Relaxed structures from a DFT study of the etch step (*Ge)(*GeH)2GeH + HCl(g) → (*Ge)(*GeH)GeHCl + *GeH2 (HCl breaking the Ge-Ge chain bond) on Ge(110), with one H on each top Ge atom

They can include metastable forms, forms that only their symmetry keeps from distorting, and reference structures, such as a clean host or a free molecule. Many lattices were held, and may come from another functional. Learned potentials proposed many of the starting structures, and made any amorphous part.

A slab (1 Cl, 60 Ge and 25 H atoms), relaxed in r2SCAN+rVV10 with the first 24 atoms held:
86
Lattice="11.9997 0 0 0 11.3135 0 0 0 27.5" pbc="T T F"
H 2 0.518 6
H 6 0.518 6
H 10 0.518 6
H 0 3.724 6
H 4 3.724 6
H 8 3.724 6
H 2 6.175 6
H 6 6.175 6
H 10 6.175 6
H 0 9.381 6
H 4 9.381 6
H 8 9.381 6
Ge 2 1.414 7.253
Ge 6 1.414 7.253
Ge 10 1.414 7.253
Ge 0 2.828 7.253
Ge 4 2.828 7.253
Ge 8 2.828 7.253
Ge 2 7.071 7.253
Ge 6 7.071 7.253
Ge 10 7.071 7.253
Ge 0 8.485 7.253
Ge 4 8.485 7.253
Ge 8 8.485 7.253
Ge 1.999 0 9.238
Ge 6.002 -0.001 9.237
Ge 10.002 -0.001 9.238
Ge -0.001 4.243 9.238
Ge 3.999 4.244 9.235
Ge 8 4.245 9.234
Ge 1.999 5.657 9.238
Ge 6 5.657 9.238
Ge 10 5.658 9.238
Ge 0.001 9.899 9.237
Ge 4.001 9.903 9.235
Ge 8.002 9.9 9.237
Ge 1.994 1.407 11.237
Ge 5.997 1.409 11.233
Ge 9.997 1.408 11.236
Ge 3.994 2.824 11.226
Ge 7.996 2.827 11.226
Ge 11.997 2.828 11.235
Ge 2.005 7.069 11.235
Ge 6.004 7.07 11.234
Ge 10.004 7.067 11.237
Ge 0.004 8.486 11.234
Ge 4.004 8.488 11.231
Ge 8.004 8.487 11.234
Ge 6.003 0 13.234
Ge 0 4.239 13.234
Ge 4.001 4.245 13.216
Ge 8 4.23 13.228
Ge 1.998 5.657 13.233
Ge 6.005 5.654 13.229
Ge 9.997 5.651 13.232
Ge 0.001 9.892 13.236
Ge 4.005 9.892 13.237
Ge 8.002 9.893 13.237
Ge 2.003 11.306 13.236
Ge 10.002 11.31 13.236
Ge 1.998 1.425 15.214
Ge 6.012 1.423 15.216
Ge 10 1.425 15.215
Ge 4.006 2.801 15.18
Ge 8.005 2.816 15.212
Ge 11.998 2.815 15.216
Ge 1.999 7.08 15.216
Ge 5.999 7.073 15.213
Ge 9.996 7.074 15.215
Ge 4.001 8.462 15.215
Ge 7.997 8.462 15.215
Ge 11.995 8.462 15.214
H 3.987 3.729 16.428
H 2.016 0.527 16.476
H 5.992 0.522 16.466
H 9.998 0.521 16.473
H 0.002 3.719 16.473
H 8.01 3.728 16.452
H 2.001 6.17 16.47
H 5.999 6.161 16.467
H 9.998 6.168 16.47
H 4.005 9.367 16.472
H 7.995 9.366 16.473
H 11.996 9.368 16.471
H 5.118 3.427 17.826
Cl 5.891 3.15 18.819

A slab (1 Cl, 60 Ge and 25 H atoms), relaxed in r2SCAN+rVV10 with the first 24 atoms held:
86
Lattice="11.9997 0 0 0 11.3135 0 0 0 27.5" pbc="T T F"
H 2 0.518 6
H 6 0.518 6
H 10 0.518 6
H 0 3.724 6
H 4 3.724 6
H 8 3.724 6
H 2 6.175 6
H 6 6.175 6
H 10 6.175 6
H 0 9.381 6
H 4 9.381 6
H 8 9.381 6
Ge 2 1.414 7.253
Ge 6 1.414 7.253
Ge 10 1.414 7.253
Ge 0 2.828 7.253
Ge 4 2.828 7.253
Ge 8 2.828 7.253
Ge 2 7.071 7.253
Ge 6 7.071 7.253
Ge 10 7.071 7.253
Ge 0 8.485 7.253
Ge 4 8.485 7.253
Ge 8 8.485 7.253
Ge 2 0 9.238
Ge 6 0 9.236
Ge 10 0.001 9.238
Ge 3.997 4.246 9.234
Ge 7.998 4.245 9.237
Ge 11.998 4.245 9.235
Ge 1.998 5.657 9.238
Ge 5.998 5.657 9.238
Ge 9.999 5.657 9.239
Ge 0 9.901 9.236
Ge 4.001 9.901 9.236
Ge 8.001 9.901 9.235
Ge 2 1.411 11.235
Ge 5.999 1.414 11.229
Ge 9.999 1.412 11.234
Ge 0 2.83 11.23
Ge 3.999 2.831 11.229
Ge 7.999 2.831 11.234
Ge 1.998 7.067 11.235
Ge 5.999 7.064 11.238
Ge 9.999 7.064 11.238
Ge 3.999 8.483 11.23
Ge 7.999 8.482 11.228
Ge 11.998 8.485 11.231
Ge 2.001 -0.001 13.234
Ge 5.996 -0.001 13.223
Ge 10.002 0.003 13.232
Ge 0.002 4.236 13.235
Ge 4 4.236 13.233
Ge 8 4.228 13.246
Ge 9.999 5.649 13.237
Ge 2.001 5.655 13.233
Ge 6.002 5.65 13.237
Ge 0 9.896 13.231
Ge 3.999 9.894 13.229
Ge 8 9.905 13.219
Ge 2.005 1.425 15.215
Ge 5.994 1.416 15.204
Ge 10.005 1.421 15.216
Ge 0.004 2.81 15.214
Ge 4.004 2.81 15.209
Ge 7.996 2.795 15.224
Ge 2.003 7.083 15.213
Ge 5.995 7.082 15.216
Ge 10.007 7.083 15.213
Ge 0.004 8.473 15.214
Ge 4 8.475 15.215
Ge 8.001 8.462 15.187
H 5.972 0.503 16.445
H 2.007 0.519 16.472
H 10.025 0.502 16.461
H 0.002 3.716 16.47
H 4.012 3.709 16.463
H 7.992 3.695 16.476
H 2.003 6.176 16.469
H 6.01 6.182 16.477
H 9.993 6.184 16.474
H 0 9.377 16.472
H 4.004 9.38 16.472
H 8.002 9.374 16.452
H 7.986 10.657 17.816
Cl 7.971 0.141 18.825

A slab (1 Cl, 60 Ge and 25 H atoms), relaxed in r2SCAN+rVV10 with the first 24 atoms held:
86
Lattice="11.9997 0 0 0 11.3135 0 0 0 27.5" pbc="T T F"
H 2 0.518 6
H 6 0.518 6
H 10 0.518 6
H 0 3.724 6
H 4 3.724 6
H 8 3.724 6
H 2 6.175 6
H 6 6.175 6
H 10 6.175 6
H 0 9.381 6
H 4 9.381 6
H 8 9.381 6
Ge 2 1.414 7.253
Ge 6 1.414 7.253
Ge 10 1.414 7.253
Ge 0 2.828 7.253
Ge 4 2.828 7.253
Ge 8 2.828 7.253
Ge 2 7.071 7.253
Ge 6 7.071 7.253
Ge 10 7.071 7.253
Ge 0 8.485 7.253
Ge 4 8.485 7.253
Ge 8 8.485 7.253
Ge 2.001 0.002 9.238
Ge 6.001 0 9.236
Ge 10.002 0.001 9.238
Ge 0 4.243 9.236
Ge 4 4.244 9.237
Ge 8.001 4.243 9.237
Ge 1.999 5.657 9.239
Ge 6 5.656 9.237
Ge 10 5.656 9.237
Ge 0.002 9.901 9.236
Ge 4.001 9.902 9.235
Ge 8.001 9.901 9.236
Ge 2.003 1.413 11.233
Ge 6.002 1.411 11.231
Ge 10.004 1.412 11.235
Ge 0.003 2.831 11.233
Ge 4.003 2.831 11.235
Ge 8.003 2.828 11.232
Ge 2.003 7.067 11.236
Ge 6.002 7.067 11.235
Ge 10.003 7.067 11.233
Ge 0.003 8.486 11.231
Ge 4.003 8.485 11.229
Ge 8.003 8.485 11.23
Ge 2.002 0.001 13.228
Ge 0.005 4.24 13.234
Ge 4.004 4.237 13.24
Ge 8.004 4.243 13.23
Ge 2.005 5.657 13.238
Ge 6.003 5.657 13.238
Ge 10.005 5.657 13.233
Ge 0.006 9.894 13.233
Ge 3.999 9.895 13.229
Ge 8.008 9.894 13.23
Ge 6.004 11.3 13.217
Ge 10.006 11.312 13.232
Ge 1.999 1.415 15.215
Ge 6.009 1.434 15.175
Ge 10.004 1.426 15.212
Ge 0.006 2.811 15.212
Ge 3.998 2.803 15.215
Ge 8.008 2.817 15.208
Ge 2.007 7.086 15.218
Ge 6.002 7.089 15.215
Ge 10.004 7.083 15.214
Ge 0.005 8.468 15.214
Ge 4.004 8.479 15.216
Ge 8.005 8.471 15.211
H 6.041 0.501 16.418
H 1.991 0.501 16.462
H 9.997 0.522 16.469
H 0.003 3.718 16.468
H 4.018 3.695 16.472
H 7.986 3.709 16.466
H 2.008 6.18 16.474
H 6.002 6.184 16.472
H 10.001 6.176 16.469
H 0.003 9.375 16.47
H 4.003 9.39 16.47
H 8.004 9.378 16.467
H 4.861 0.579 17.775
Cl 4.118 0.709 18.821

A slab (1 Cl, 60 Ge and 25 H atoms), relaxed in r2SCAN+rVV10 with the first 24 atoms held:
86
Lattice="11.9997 0 0 0 11.3135 0 0 0 27.5" pbc="T T F"
H 2 0.518 6
H 6 0.518 6
H 10 0.518 6
H 0 3.724 6
H 4 3.724 6
H 8 3.724 6
H 2 6.175 6
H 6 6.175 6
H 10 6.175 6
H 0 9.381 6
H 4 9.381 6
H 8 9.381 6
Ge 2 1.414 7.253
Ge 6 1.414 7.253
Ge 10 1.414 7.253
Ge 0 2.828 7.253
Ge 4 2.828 7.253
Ge 8 2.828 7.253
Ge 2 7.071 7.253
Ge 6 7.071 7.253
Ge 10 7.071 7.253
Ge 0 8.485 7.253
Ge 4 8.485 7.253
Ge 8 8.485 7.253
Ge 2.008 0.006 9.236
Ge 3.998 4.237 9.246
Ge 7.993 4.241 9.237
Ge 11.992 4.236 9.233
Ge 1.991 5.647 9.232
Ge 5.994 5.656 9.236
Ge 9.997 5.659 9.235
Ge 0.013 9.909 9.23
Ge 4.002 9.902 9.235
Ge 7.997 9.906 9.235
Ge 10.002 11.307 9.235
Ge 6.003 0.007 9.256
Ge 2.002 1.401 11.243
Ge 9.996 1.397 11.233
Ge 4 2.818 11.247
Ge 8.007 2.822 11.231
Ge 11.997 2.813 11.221
Ge 1.987 7.051 11.229
Ge 5.987 7.077 11.224
Ge 10.016 7.118 11.195
Ge 0.013 8.518 11.234
Ge 3.974 8.471 11.217
Ge 7.991 8.495 11.229
Ge 6.002 1.408 11.281
Ge 4.034 4.224 13.246
Ge 11.985 4.241 13.196
Ge 8.057 4.31 13.158
Ge 2.004 5.617 13.217
Ge 6.024 5.655 13.206
Ge 10.04 5.717 13.168
Ge 3.97 9.84 13.238
Ge 11.991 9.924 13.248
Ge 1.998 0.014 13.263
Ge 9.964 0.009 13.252
Ge 8.005 9.857 13.266
Ge 5.992 11.241 13.256
Ge 1.901 1.492 15.219
Ge 9.906 1.456 15.222
Ge 11.902 2.841 15.182
Ge 1.978 7.025 15.194
Ge 6.019 7.031 15.207
Ge 10.034 7.074 15.193
Ge 3.991 8.371 15.211
Ge 8.016 8.421 15.24
Ge 0.018 8.471 15.203
Ge 3.927 2.846 15.266
Ge 8.221 3.197 15.288
Ge 5.321 0.857 15.427
H 6.796 2.883 15.729
H 4.259 11.149 15.87
H 8.757 4.226 16.295
H 11.914 3.76 16.429
H 1.943 6.118 16.45
H 6.017 6.097 16.444
H 10.086 6.153 16.434
H 1.889 0.596 16.483
H 9.921 0.588 16.499
H 3.994 3.722 16.529
H 3.966 9.2 16.515
H 8.024 9.315 16.498
H 0.038 9.355 16.475
Cl 6.689 0.57 17.124

A slab (1 Cl, 60 Ge and 25 H atoms), relaxed in r2SCAN+rVV10 with the first 24 atoms held:
86
Lattice="11.9997 0 0 0 11.3135 0 0 0 27.5" pbc="T T F"
H 2 0.518 6
H 6 0.518 6
H 10 0.518 6
H 0 3.724 6
H 4 3.724 6
H 8 3.724 6
H 2 6.175 6
H 6 6.175 6
H 10 6.175 6
H 0 9.381 6
H 4 9.381 6
H 8 9.381 6
Ge 2 1.414 7.253
Ge 6 1.414 7.253
Ge 10 1.414 7.253
Ge 0 2.828 7.253
Ge 4 2.828 7.253
Ge 8 2.828 7.253
Ge 2 7.071 7.253
Ge 6 7.071 7.253
Ge 10 7.071 7.253
Ge 0 8.485 7.253
Ge 4 8.485 7.253
Ge 8 8.485 7.253
Ge 9.993 0.006 9.236
Ge 0.005 4.237 9.231
Ge 4.004 4.242 9.236
Ge 7.997 4.237 9.246
Ge 10.006 5.646 9.231
Ge 2 5.659 9.234
Ge 6.002 5.657 9.237
Ge 4.005 9.905 9.234
Ge 8.001 9.903 9.236
Ge 11.988 9.909 9.23
Ge 1.999 11.307 9.235
Ge 6 0.006 9.257
Ge 2.005 1.399 11.232
Ge 9.999 1.401 11.242
Ge 0.004 2.814 11.219
Ge 3.992 2.825 11.231
Ge 8 2.815 11.246
Ge 1.984 7.118 11.195
Ge 6.013 7.076 11.225
Ge 10.012 7.051 11.228
Ge 4.009 8.494 11.229
Ge 8.025 8.471 11.217
Ge 11.987 8.517 11.233
Ge 5.997 1.408 11.282
Ge 0.014 4.24 13.195
Ge 7.962 4.219 13.246
Ge 3.939 4.314 13.158
Ge 9.992 5.612 13.212
Ge 1.957 5.719 13.169
Ge 5.974 5.655 13.208
Ge 8.028 9.839 13.239
Ge 0.008 9.926 13.246
Ge 2.036 0.011 13.251
Ge 10 0.012 13.261
Ge 3.994 9.858 13.264
Ge 6.006 11.242 13.257
Ge 2.097 1.455 15.219
Ge 10.1 1.488 15.217
Ge 0.1 2.838 15.18
Ge 5.978 7.033 15.21
Ge 10.021 7.022 15.189
Ge 1.964 7.077 15.193
Ge 3.981 8.425 15.24
Ge 8.008 8.369 15.212
Ge 11.978 8.471 15.2
Ge 8.074 2.843 15.269
Ge 3.782 3.195 15.283
Ge 6.679 0.854 15.43
H 5.209 2.873 15.711
H 7.74 11.145 15.873
H 3.257 4.218 16.302
H 0.086 3.757 16.427
H 5.976 6.099 16.447
H 10.06 6.119 16.447
H 1.914 6.154 16.432
H 2.083 0.589 16.498
H 10.115 0.591 16.481
H 8.006 3.72 16.53
H 8.039 9.196 16.517
H 3.973 9.319 16.498
H 11.954 9.355 16.472
Cl 5.313 0.574 17.129

A slab (1 Cl, 60 Ge and 25 H atoms), relaxed in r2SCAN+rVV10 with the first 24 atoms held:
86
Lattice="11.9997 0 0 0 11.3135 0 0 0 27.5" pbc="T T F"
H 2 0.518 6
H 6 0.518 6
H 10 0.518 6
H 0 3.724 6
H 4 3.724 6
H 8 3.724 6
H 2 6.175 6
H 6 6.175 6
H 10 6.175 6
H 0 9.381 6
H 4 9.381 6
H 8 9.381 6
Ge 2 1.414 7.253
Ge 6 1.414 7.253
Ge 10 1.414 7.253
Ge 0 2.828 7.253
Ge 4 2.828 7.253
Ge 8 2.828 7.253
Ge 2 7.071 7.253
Ge 6 7.071 7.253
Ge 10 7.071 7.253
Ge 0 8.485 7.253
Ge 4 8.485 7.253
Ge 8 8.485 7.253
Ge 9.993 0.005 9.236
Ge 0.004 4.237 9.232
Ge 4.002 4.241 9.238
Ge 7.997 4.236 9.245
Ge 10.004 5.646 9.233
Ge 1.999 5.66 9.237
Ge 6 5.655 9.236
Ge 4.006 9.904 9.237
Ge 8 9.902 9.237
Ge 11.989 9.909 9.229
Ge 2 11.307 9.236
Ge 6 0.007 9.258
Ge 2.005 1.398 11.234
Ge 10 1.402 11.242
Ge 0.005 2.815 11.222
Ge 3.992 2.825 11.234
Ge 8.002 2.817 11.247
Ge 1.985 7.119 11.199
Ge 6.011 7.074 11.225
Ge 10.012 7.05 11.231
Ge 4.011 8.494 11.233
Ge 8.023 8.469 11.218
Ge 11.987 8.517 11.233
Ge 5.999 1.41 11.283
Ge 0.016 4.241 13.199
Ge 7.965 4.223 13.247
Ge 3.946 4.31 13.165
Ge 9.996 5.616 13.221
Ge 1.962 5.718 13.174
Ge 5.977 5.656 13.21
Ge 8.026 9.84 13.238
Ge 0.007 9.924 13.246
Ge 2.034 0.011 13.253
Ge 9.998 0.01 13.258
Ge 3.995 9.861 13.268
Ge 6.006 11.247 13.261
Ge 2.087 1.455 15.223
Ge 10.092 1.487 15.212
Ge 0.091 2.838 15.183
Ge 5.981 7.036 15.211
Ge 10.022 7.028 15.197
Ge 1.965 7.08 15.197
Ge 3.983 8.426 15.242
Ge 8.009 8.375 15.213
Ge 11.981 8.475 15.203
Ge 8.07 2.848 15.268
Ge 3.758 3.208 15.299
Ge 6.671 0.861 15.44
H 5.171 2.917 15.793
H 7.732 11.154 15.888
H 3.178 4.242 16.278
H 0.076 3.754 16.431
H 5.979 6.102 16.447
H 1.912 6.164 16.441
H 2.07 0.586 16.499
H 10.107 0.593 16.477
H 8.018 3.727 16.529
H 10.059 6.126 16.455
H 8.037 9.206 16.516
H 3.975 9.319 16.502
H 11.96 9.361 16.473
Cl 5.294 0.581 17.129
